Relaxed structures: amorphous Si71Ge21Mg8 oxide

A learned potential made each cell by melting and quenching, and DFT then relaxed it at 0 K.

A cell of the glass, with its volume free (Ge7Mg3O65Si24), relaxed in r2SCAN+rVV10:
99
Lattice="11.4516 0 0 0 11.4516 0 0 0 11.4516" pbc="T T T"
O 6.901 8.532 0.286
Si 7.071 10.137 0.413
O 10.61 8.143 0.491
Si 5.149 0.752 0.616
O 7.962 4.15 0.617
O 3.407 7.039 0.93
O 5.647 10.695 0.966
O 6.342 1.683 1.224
O 3.774 1.21 1.349
O 8.255 10.471 1.5
O 0.685 6.635 1.964
Si 11.121 7.944 2.006
Si 8.008 4.305 2.217
Ge 2.389 6.543 2.286
O 6.883 5.446 2.509
O 9.514 4.605 2.735
O 2.878 4.939 2.716
Si 6.537 1.808 2.839
O 0.38 9.127 2.76
Si 3.668 1.478 2.945
O 9.773 7.554 2.899
Si 8.498 11.07 2.985
O 9.825 0.52 3.131
O 7.571 3.004 3.059
O 2.454 2.454 3.341
O 7.178 0.441 3.446
O 5.08 2.102 3.483
O 7.211 7.832 3.514
O 3.51 0.006 3.558
O 0.546 4.324 3.685
Si 2.118 3.967 3.78
Si 6.58 6.363 3.783
O 2.58 7.471 3.871
Si 8.72 8.219 3.901
Si 10.43 4.2 4.02
O 5.017 6.564 4.102
O 8.741 9.83 4.075
O 10.168 2.701 4.508
Mg 1.024 8.746 4.474
O 4.503 9.167 4.484
Si 10.349 1.106 4.579
Si 4.008 7.649 4.731
O 0.455 0.67 4.844
Si 3.783 10.576 4.86
O 7.384 5.721 5.042
O 10.036 5.272 5.183
O 2.637 4.27 5.289
O 2.24 10.129 5.279
O 9.019 7.708 5.468
O 9.48 0.471 5.771
Si 8.778 6.082 5.789
O 11.31 9.711 5.847
Si 0.911 10.952 5.884
O 4.572 11.384 5.957
Mg 9.373 10.005 6.248
O 3.81 7.455 6.319
Si 1.897 4.49 6.717
O 0.668 3.431 6.763
O 6.593 1.471 6.897
O 1.51 6.095 6.864
Si 5.309 0.634 7.246
Mg 8.426 1.183 7.231
O 1.431 0.11 7.263
O 8.594 5.715 7.338
O 9.308 2.98 7.46
Ge 2.704 7.16 7.64
O 8.236 10.503 7.796
O 4.091 1.503 7.937
O 2.902 4.348 7.993
O 1.728 8.576 7.981
Ge 11.177 3.011 8.222
Si 9.064 4.414 8.204
O 5.656 10.841 8.258
O 10.84 1.27 8.59
O 10.586 4.63 8.73
Si 7.018 10.178 8.821
Ge 0.814 0.271 8.894
O 3.622 6.876 9.147
O 6.577 8.59 9.061
Si 0.879 8.728 9.37
O 0.167 10.171 9.408
O 1.005 2.952 9.496
O 8.078 4.215 9.463
O 11.252 7.513 9.474
Ge 3.652 1.495 9.608
Ge 2.317 4.069 9.649
O 2.221 0.501 9.903
O 8.832 8.106 10.005
O 3.578 3.098 10.346
Si 7.263 7.829 10.316
O 7.395 10.703 10.364
O 4.991 0.841 10.488
O 6.999 6.254 10.568
Si 10.114 7.363 10.619
O 1.886 8.478 10.638
O 1.895 5.439 10.663
Ge 2.765 6.971 10.722
Si 8.149 5.117 10.798
O 9.594 5.868 10.988

A cell of the glass, with its volume free (Ge7Mg3O65Si24), relaxed in r2SCAN+rVV10:
99
Lattice="11.2756 0 0 0 11.2756 0 0 0 11.2756" pbc="T T T"
O 0.652 8.095 0.001
O 8.238 2.621 0.077
Si 9.204 1.307 0.192
Si 1.394 6.677 0.218
O 5.192 10.133 0.302
Si 3.113 2.27 0.363
O 8.353 0.09 0.814
O 7.082 5.162 0.759
O 1.842 1.488 0.941
O 0.398 5.574 0.862
O 9.353 6.635 1.049
O 10.499 1.589 1.13
Ge 7.631 6.81 1.187
O 0.449 10.518 1.225
Si 4.115 6.445 1.305
O 2.588 6.962 1.291
O 4.135 2.785 1.508
O 5.118 7.695 1.484
Si 0.56 0.814 1.653
Si 5.285 9.327 1.725
Si 10.443 5.796 1.883
O 6.904 9.495 2.012
Si 7.624 10.923 2.161
O 6.487 0.764 2.516
O 9.925 4.362 2.478
O 4.312 5.352 2.474
Si 4.592 3.791 2.688
O 6.18 3.587 2.938
O 7.415 6.945 2.919
O 4.447 9.857 2.944
O 10.892 6.746 3.107
O 0.776 0.993 3.234
O 8.708 10.867 3.366
Ge 6.807 2.11 3.562
O 8.516 2.375 3.603
Si 9.408 3.691 3.875
O 3.868 3.309 4.025
O 1.111 4.993 4.407
Ge 6.94 7.654 4.432
O 1.704 10.236 4.408
Si 0.375 6.433 4.492
Si 1.482 0.615 4.652
O 8.539 4.8 4.677
O 1.446 7.595 4.696
Mg 4.41 10.47 4.723
O 5.289 7.276 4.784
O 7.129 9.372 4.762
O 10.557 3.234 4.909
Si 8.433 10.353 4.878
O 3.217 0.802 4.954
O 5.957 1.602 5.035
O 1.715 2.49 5.057
Si 3.384 2.44 5.264
Si 0.713 3.767 5.439
Si 1.857 8.967 5.383
O 9.803 9.662 5.37
O 10.509 6.362 5.656
O 7.939 7.068 5.728
O 3.47 8.904 5.708
Si 8.982 5.853 5.824
O 8.001 0.275 5.898
O 0.418 0.57 5.912
Si 4.344 7.506 6.101
Si 6.571 0.888 6.41
O 3.443 6.295 6.455
Ge 10.947 10.378 6.491
O 3.893 3.033 6.642
O 5.57 10.808 6.56
O 0.965 9.214 6.725
O 1.014 4.17 6.921
Mg 2.816 4.708 7.246
O 8.798 5.144 7.269
O 5.261 8.078 7.336
O 6.493 1.843 7.651
O 9.975 10.688 7.862
Ge 5.482 9.676 7.963
Mg 5.338 3.32 8.078
Si 8.283 5.523 8.731
O 3.96 4.541 8.825
O 8.032 7.12 8.797
O 4.167 10.359 8.871
O 6.878 9.53 8.985
O 6.991 4.502 9.195
Si 10.063 10.565 9.455
Si 7.838 8.443 9.737
O 0.32 10.3 9.887
O 9.609 0.742 10.015
O 9.235 5.029 9.983
O 9.201 9.287 9.967
O 2.058 6.033 10.143
Si 3.299 4.952 10.213
O 3.883 1.231 10.636
Ge 3.951 10.755 10.558
Ge 7.884 4.218 10.807
O 2.657 3.6 10.861
O 7.245 7.903 11.147
O 2.584 9.857 11.111
O 4.402 5.656 11.184
Si 0.993 9.677 11.217

A cell of the glass, with its volume free (Ge7Mg2O64Si24), relaxed in r2SCAN+rVV10:
97
Lattice="11.222 0 0 0 11.222 0 0 0 11.222" pbc="T T T"
O 4.71 4.967 0.008
O 1.953 3.49 0.235
Ge 1.024 4.955 0.225
Si 8.926 10.742 0.194
O 2.221 0.886 0.353
O 9.6 6.658 0.501
Si 10.152 8.157 0.649
O 10.42 11.156 0.796
Si 8.395 5.71 0.977
Si 2.272 2.267 1.246
O 4.675 7.195 1.411
Si 3.507 8.326 1.392
O 7.86 11.123 1.385
Si 4.531 5.563 1.492
O 9.012 4.342 1.579
O 3.777 2.533 1.785
O 0.6 5.528 1.842
O 3.122 5.229 2.204
O 7.65 6.522 2.181
O 2.214 7.679 2.151
O 10.387 8.766 2.168
O 3.933 9.665 2.195
Ge 11.013 10.417 2.296
O 5.667 4.882 2.417
O 1.19 2.235 2.455
Si 1.879 6.18 2.63
O 1.473 10.257 2.636
Si 7.408 0.704 2.746
O 8.03 2.182 2.651
O 5.807 0.937 2.776
Si 8.725 3.581 2.978
Ge 4.427 1.858 3.251
Si 6.777 5.692 3.277
Si 2.936 10.355 3.299
O 10.52 0.335 3.542
O 3.22 0.68 3.66
Ge 0.028 1.917 3.711
O 10.135 3.253 3.667
O 7.776 4.554 3.907
O 7.884 11.197 4.123
O 1.709 6.266 4.205
O 5.97 6.688 4.243
O 4.479 3.072 4.519
O 3.159 9.621 4.724
O 7.344 8.68 5.23
O 0.542 2.096 5.377
O 5.524 10.821 5.43
O 0.246 4.703 5.624
Si 6.192 7.594 5.574
Ge 7.25 10.403 5.559
Si 1.545 5.632 5.661
Si 4.271 9.87 5.882
Si 3.849 3.402 5.992
O 2.846 4.69 5.986
O 4.873 8.375 6.145
Si 11.135 3.285 6.296
O 9.508 3.285 6.444
O 3.18 2.026 6.554
O 6.641 6.505 6.638
O 1.153 6.861 6.649
O 1.277 9.583 6.856
O 5.048 3.744 7.051
O 7.936 10.644 7.137
O 3.659 10.653 7.176
O 7.329 2.511 7.527
O 10.493 0.59 7.602
Si 0.891 8.149 7.565
Si 3.616 0.956 7.705
Si 8.555 3.601 7.699
O 0.573 3.333 7.793
O 8.172 5.087 8.045
Ge 0.211 10.476 7.983
Si 5.813 2.796 8.117
O 10.619 8.78 8.128
Mg 8.663 0.915 8.218
O 5.111 1.357 8.218
Si 7.176 6.418 8.151
O 7.886 7.684 8.699
Mg 8.664 9.342 8.713
O 1.793 7.894 8.868
O 2.622 1.182 8.95
O 9.274 2.857 8.982
O 5.883 5.98 9.051
Ge 10.983 3.148 9.328
O 6.02 3.444 9.575
O 0.984 10.553 9.595
O 8.604 11.146 9.89
Si 1.556 0.764 10.096
O 0.279 1.762 10.168
O 10.971 4.606 10.294
Si 5.989 4.926 10.255
Si 1.762 7.778 10.461
O 2.041 6.205 10.794
O 7.365 5.261 11.044
O 0.331 8.206 11.078
O 2.986 8.638 11.106
O 9.024 9.106 11.179

A cell of the glass, with its volume free (Ge7Mg3O65Si24), relaxed in r2SCAN+rVV10:
99
Lattice="11.3301 0 0 0 11.3301 0 0 0 11.3301" pbc="T T T"
O 3.461 1.862 0.062
Si 1.92 2.403 0.055
O 6.552 9.598 0.071
O 0.985 1.083 0.256
O 8.297 0.159 0.433
O 10.126 5.76 0.546
O 4.726 7.783 0.513
O 4.141 10.413 0.739
O 0.132 8.056 0.904
Mg 9.213 4.187 0.978
Si 5.24 9.233 0.998
O 1.719 3.545 1.183
O 7.801 2.718 1.346
O 8.91 9.553 2.018
Si 8.389 11.104 2.041
Ge 10.612 8.952 2.094
O 6.947 0.451 2.487
Si 6.928 2.107 2.51
O 5.705 9.12 2.537
O 0.301 10.341 2.488
O 5.44 2.76 2.582
Si 2.054 4.129 2.652
O 2.672 5.629 2.702
O 9.75 3.639 2.806
O 9.407 0.577 3.006
O 3.046 3.082 3.407
O 10.611 7.86 3.412
O 0.768 4.243 3.611
Ge 10.977 0.118 3.664
O 0.363 1.704 3.673
Si 10.941 3.144 3.749
Si 4.57 3.377 3.82
O 4.132 7.537 3.867
Si 5.546 8.317 3.94
O 7.467 2.58 4.047
Si 3.491 6.085 4.049
O 4.692 4.973 4.123
O 6.761 7.267 4.186
Mg 8.615 4.261 4.298
O 9.356 6.042 4.79
Si 10.23 7.464 4.897
O 6.44 0.471 5.187
O 5.072 2.667 5.189
O 10.216 3.254 5.249
O 5.464 9.368 5.154
O 10.906 10.625 5.197
Si 6.559 2.046 5.337
O 2.551 6.08 5.381
Ge 7.802 6.865 5.552
O 9.012 8.264 5.63
O 7.372 4.967 5.745
O 0.285 7.441 5.728
Si 5.779 10.629 6.083
Si 1.282 6.338 6.368
O 0.365 5.02 6.475
O 7.327 2.538 6.661
Si 10.666 3.844 6.724
O 1.659 10.918 6.816
O 4.433 11.179 6.773
Ge 11.216 10.639 6.936
Si 7.659 4.081 7.094
O 7.003 7.188 7.071
O 6.944 10.305 7.129
O 9.258 4.21 7.43
O 9.558 11.2 7.428
O 0.147 2.766 7.578
Ge 3.036 0.205 7.732
O 2.702 1.939 7.811
O 1.724 6.7 7.863
O 11.18 9.233 7.94
Si 8.271 10.412 8.032
O 6.785 4.412 8.388
Si 1.288 2.23 8.564
Si 7.415 7.658 8.562
O 8.451 8.897 8.576
O 0.706 0.759 8.999
O 5.978 8.017 9.263
O 8.082 6.434 9.387
Si 2.007 7.018 9.436
O 3.521 11.044 9.37
O 7.785 11.234 9.362
Si 0.05 9.028 9.538
O 3.55 6.61 9.618
O 1.635 8.598 9.688
Si 7.309 5.064 9.805
O 1.555 3.066 9.928
O 10.477 7.752 9.96
Ge 5.065 6.971 10.337
Si 11.213 0.621 10.442
O 10.961 10.334 10.444
O 10.041 1.664 10.48
O 1.103 6.2 10.52
O 8.223 4.011 10.551
O 5.972 5.509 10.651
O 5.902 0.77 10.77
Mg 8.253 2.091 10.838
Si 7.091 10.97 10.786
Ge 4.167 0.366 10.867
Si 11.051 6.819 11.195

A cell of the glass, with its volume free (Ge8Mg2O66Si24), relaxed in r2SCAN+rVV10:
100
Lattice="11.3668 0 0 0 11.3668 0 0 0 11.3668" pbc="T T T"
O 7.752 8.253 0.231
Si 8.407 9.67 0.169
Mg 7.707 6.4 0.295
O 5.715 0.736 0.41
O 1.77 0.095 0.472
O 4.639 7.748 0.474
O 2.946 5.7 0.657
O 3.468 2.621 0.837
O 11.333 1.89 1.215
Si 9.724 2.034 1.241
O 0.681 4.71 1.28
O 9.129 3.545 1.441
Si 0.941 0.701 1.735
O 8.645 10.23 1.679
O 5.231 9.934 1.792
Si 5.619 0.129 1.922
Si 4.855 8.398 1.939
O 7.855 5.913 2.312
Si 3.46 2.161 2.363
O 4.487 0.981 2.643
O 9.227 1.269 2.571
O 2.008 1.522 2.723
O 3.457 8.247 2.723
O 0.428 10.954 2.724
Ge 8.951 4.583 2.809
Si 0.583 5.269 2.788
O 5.925 7.535 2.793
O 6.882 0.268 2.904
O 1.269 6.735 2.862
Si 8.456 11.255 2.885
O 3.79 3.452 3.258
O 10.42 5.354 3.284
Si 7.312 7.04 3.416
Si 2.601 7.241 3.623
O 8.286 8.273 3.648
O 1.367 4.31 3.855
O 3.426 5.926 4.121
Mg 1.724 11.286 4.088
O 8.251 3.941 4.284
Si 2.933 4.368 4.261
O 8.953 10.717 4.345
O 10.898 8.438 4.396
Ge 9.316 9.07 4.791
O 7.258 6.321 4.859
O 2.157 8.162 4.879
O 3.214 0.446 5.054
O 5.871 4.259 5.365
Si 7.404 4.796 5.392
Si 0.747 8.649 5.443
O 0.828 10.3 5.632
O 3.186 3.823 5.782
O 10.356 0.949 6.415
Si 3.326 0.512 6.606
Ge 4.625 4.423 6.56
O 9.151 8.84 6.555
O 0.445 7.886 6.836
O 7.301 1.638 6.878
O 8.068 4.785 6.859
Ge 0.345 11.359 7.02
O 4.549 1.509 7.07
O 3.998 5.971 7.104
O 1.823 0.891 7.28
O 3.759 10.489 7.317
Ge 8.983 1.421 7.44
Ge 10.472 8.584 7.749
Si 5.939 1.9 7.762
O 5.612 3.578 7.85
O 9.49 2.94 8.079
O 11.144 10.163 8.165
Si 8.762 4.364 8.283
Si 4.462 6.776 8.442
O 4.2 8.344 8.436
O 8.967 0.258 8.715
O 9.964 5.346 8.665
O 5.958 6.158 8.68
Si 3.831 9.882 8.798
O 6.216 1.313 9.238
O 10.227 7.786 9.238
O 7.637 4.207 9.495
Ge 5.934 4.604 9.603
O 2.425 10.254 9.56
O 5.004 10.454 9.737
O 0.321 0.694 9.75
O 3.67 6.273 9.763
O 2.905 1.456 9.898
Si 10.407 6.292 9.94
Ge 10.008 0.231 10.125
O 4.604 3.533 10.068
Si 1.834 0.26 10.232
Si 6.11 0.097 10.335
O 0.63 6.079 10.365
O 1.972 3.839 10.453
Si 3.254 2.862 10.635
O 7.445 10.651 10.634
O 9.882 10.017 10.841
O 9.245 1.454 11.174
O 5.765 5.529 11.234
O 9.472 6.011 11.163
Si 1.531 5.132 11.326
Si 4.262 6.289 11.276
